Relaxed structures: Pm-3m CsBr(110) on Pnma SnSe(100)

5 cells of CsBr(110) on 7 of SnSe(100), with [1-10] along [011]; the film is strained by +3.1% and −0.3% in the plane and −0.6% along its normal. The learned potential PET-MAD placed the film on the substrate, for up to three pairs of terminations. DFT then relaxed up to 6 Å on each side of the interface, with the rest of the substrate held and the rest of the film rigid, and the same atoms of each slab alone.

The interface (30 Br, 30 Cs, 56 Se and 56 Sn atoms), relaxed in r2SCAN+rVV10:
172
Lattice="4.1122 4.6081 0 -16.4488 13.8242 0 0 0 51.84" pbc="T T F"
Sn -1.044 4.126 6.556
Sn 3.068 4.126 6.556
Sn -9.269 8.734 6.556
Sn -5.156 8.734 6.556
Sn -1.044 8.734 6.556
Sn -13.381 13.342 6.556
Sn -9.269 13.342 6.556
Se 1.012 2.27 6.861
Se -7.212 6.878 6.861
Se -3.1 6.878 6.861
Se 1.012 6.878 6.861
Se -11.324 11.486 6.861
Se -7.212 11.486 6.861
Se -11.324 16.095 6.861
Se -5.158 4.576 9.258
Se -1.046 4.575 9.258
Se 3.067 4.575 9.258
Se -9.27 9.184 9.258
Se -5.158 9.184 9.258
Se -13.382 13.792 9.258
Se -9.27 13.792 9.258
Sn 1.01 1.81 9.56
Sn -7.215 6.418 9.56
Sn -3.103 6.418 9.56
Sn 1.01 6.418 9.56
Sn -11.327 11.026 9.56
Sn -7.215 11.026 9.56
Sn -11.327 15.634 9.56
Sn -1.028 2.869 12.32
Sn -5.14 7.477 12.32
Sn -1.028 7.477 12.32
Sn -13.365 12.085 12.32
Sn -9.252 12.085 12.32
Sn -5.14 12.085 12.32
Sn -13.365 16.693 12.32
Se -3.084 4.697 12.655
Se 1.028 4.697 12.655
Se -7.196 9.305 12.655
Se -3.084 9.305 12.655
Se -15.421 13.913 12.655
Se -11.309 13.913 12.655
Se -7.196 13.913 12.655
Se -1.028 2.393 15.045
Se -5.14 7.001 15.045
Se -1.028 7.001 15.045
Se -13.365 11.609 15.045
Se -9.252 11.609 15.045
Se -5.14 11.609 15.045
Se -13.365 16.217 15.045
Sn -3.084 5.173 15.38
Sn 1.028 5.173 15.38
Sn -11.309 9.781 15.38
Sn -7.196 9.781 15.38
Sn -3.084 9.781 15.38
Sn -15.421 14.389 15.38
Sn -11.309 14.389 15.38
Sn -1.028 4.043 18.063
Sn 3.084 4.043 18.063
Sn -9.252 8.651 18.063
Sn -5.14 8.651 18.063
Sn -1.028 8.651 18.063
Sn -13.365 13.259 18.063
Sn -9.252 13.259 18.063
Se 1.028 2.215 18.398
Se -7.196 6.824 18.398
Se -3.084 6.824 18.398
Se 1.028 6.824 18.398
Se -11.309 11.432 18.398
Se -7.196 11.432 18.398
Se -11.309 16.04 18.398
Se -5.14 4.519 20.788
Se -1.028 4.519 20.788
Se 3.084 4.519 20.788
Se -9.252 9.128 20.788
Se -5.14 9.128 20.788
Se -13.365 13.736 20.788
Se -9.252 13.736 20.788
Sn 1.028 1.739 21.123
Sn -7.196 6.347 21.123
Sn -3.084 6.347 21.123
Sn 1.028 6.347 21.123
Sn -11.309 10.956 21.123
Sn -7.196 10.956 21.123
Sn -11.309 15.563 21.123
Sn -9.29 11.996 23.833
Sn -13.331 16.632 23.838
Sn -1.034 2.862 23.906
Sn -5.11 7.44 23.92
Sn -0.961 7.463 23.913
Sn -5.13 11.925 23.923
Sn -13.335 12.019 23.867
Se 1.063 4.651 24.108
Se -7.192 13.803 24.141
Se -15.381 13.889 24.104
Se -3.045 4.726 24.237
Se -7.235 9.198 24.215
Se -3.023 9.306 24.223
Se -11.32 13.854 24.16
Se -9.31 11.585 26.518
Se -13.312 16.231 26.546
Se -0.976 2.351 26.632
Se -0.907 6.979 26.604
Se -5.19 11.415 26.639
Se -13.369 11.499 26.607
Se -5.036 7.138 26.667
Sn -15.337 14.384 26.741
Sn 1.065 4.954 26.832
Sn -11.327 9.649 26.782
Sn -2.993 5.278 26.948
Sn -3.341 9.341 26.941
Sn -7.289 9.704 26.916
Sn -11.329 14.272 26.928
Br -5.404 9.47 30.132
Cs -2.648 2.953 30.18
Br -2.244 6.675 30.179
Cs -9.226 8.492 30.198
Br -8.757 12.223 30.247
Br -12.07 14.988 30.223
Br 1.052 3.877 30.269
Cs -5.822 5.837 30.263
Cs -12.434 11.339 30.273
Cs -15.869 13.996 30.424
Br -1.012 1.614 33.234
Br -4.259 4.371 33.183
Cs -0.59 5.298 33.202
Br -7.533 7.158 33.176
Cs -3.832 8.086 33.199
Br -10.82 9.908 33.205
Cs -7.125 10.825 33.184
Br -14.118 12.664 33.225
Cs -10.392 13.591 33.214
Cs -13.74 16.341 33.252
Cs -2.613 2.994 36.196
Br 1.088 3.916 36.196
Cs -5.903 5.759 36.196
Br -2.202 6.681 36.196
Cs -9.193 8.524 36.196
Br -5.492 9.446 36.196
Cs -12.482 11.289 36.196
Br -8.782 12.211 36.196
Cs -15.772 14.054 36.196
Br -12.071 14.975 36.196
Br -0.968 1.612 39.198
Br -4.258 4.377 39.198
Cs -0.557 5.299 39.198
Br -7.548 7.142 39.198
Cs -3.847 8.063 39.198
Br -10.838 9.907 39.198
Cs -7.137 10.828 39.198
Br -14.127 12.672 39.198
Cs -10.426 13.593 39.198
Cs -13.716 16.358 39.198
Cs -2.601 3.003 42.21
Br 1.08 3.915 42.214
Cs -5.891 5.768 42.21
Br -2.21 6.679 42.214
Cs -9.18 8.533 42.21
Br -5.499 9.444 42.214
Cs -12.47 11.298 42.21
Br -8.789 12.209 42.214
Cs -15.76 14.063 42.21
Br -12.079 14.974 42.214
Br -0.969 1.607 45.212
Br -4.259 4.372 45.212
Cs -0.556 5.297 45.2
Br -7.549 7.137 45.212
Cs -3.845 8.062 45.2
Br -10.839 9.902 45.212
Cs -7.135 10.827 45.2
Br -14.128 12.667 45.212
Cs -10.425 13.592 45.2
Cs -13.715 16.357 45.2

The strained slab of Pm-3m CsBr(110) alone (30 Br and 30 Cs atoms), relaxed in r2SCAN+rVV10:
60
Lattice="4.1122 4.6081 0 -16.4488 13.8242 0 0 0 28.8" pbc="T T F"
Cs -2.591 3.004 6.895
Br 1.087 3.921 6.882
Cs -5.883 5.758 6.891
Br -2.196 6.691 6.874
Cs -9.174 8.526 6.899
Br -5.493 9.448 6.878
Cs -12.476 11.28 6.89
Br -8.782 12.215 6.879
Cs -15.77 14.05 6.889
Br -12.08 14.976 6.874
Br -0.963 1.616 9.878
Br -4.254 4.377 9.88
Cs -0.549 5.303 9.888
Br -7.552 7.135 9.877
Cs -3.858 8.059 9.888
Br -10.837 9.909 9.874
Cs -7.134 10.826 9.885
Br -14.13 12.67 9.875
Cs -10.425 13.597 9.887
Cs -13.707 16.36 9.884
Cs -2.612 2.993 12.911
Br 1.089 3.915 12.911
Cs -5.901 5.758 12.911
Br -2.2 6.679 12.911
Cs -9.191 8.523 12.911
Br -5.49 9.444 12.911
Cs -12.481 11.288 12.911
Br -8.78 12.209 12.911
Cs -15.771 14.052 12.911
Br -12.07 14.974 12.911
Br -0.967 1.611 15.913
Br -4.256 4.375 15.913
Cs -0.555 5.297 15.913
Br -7.546 7.14 15.913
Cs -3.845 8.062 15.913
Br -10.836 9.905 15.913
Cs -7.135 10.827 15.913
Br -14.126 12.67 15.913
Cs -10.425 13.592 15.913
Cs -13.715 16.356 15.913
Cs -2.599 3.002 18.924
Br 1.082 3.913 18.929
Cs -5.889 5.767 18.924
Br -2.208 6.678 18.929
Cs -9.179 8.532 18.924
Br -5.498 9.443 18.929
Cs -12.469 11.296 18.924
Br -8.787 12.208 18.929
Cs -15.758 14.061 18.924
Br -12.077 14.973 18.929
Br -0.968 1.606 21.926
Br -4.257 4.371 21.926
Cs -0.554 5.296 21.915
Br -7.547 7.135 21.926
Cs -3.844 8.061 21.915
Br -10.837 9.9 21.926
Cs -7.133 10.826 21.915
Br -14.127 12.665 21.926
Cs -10.423 13.591 21.915
Cs -13.713 16.355 21.915
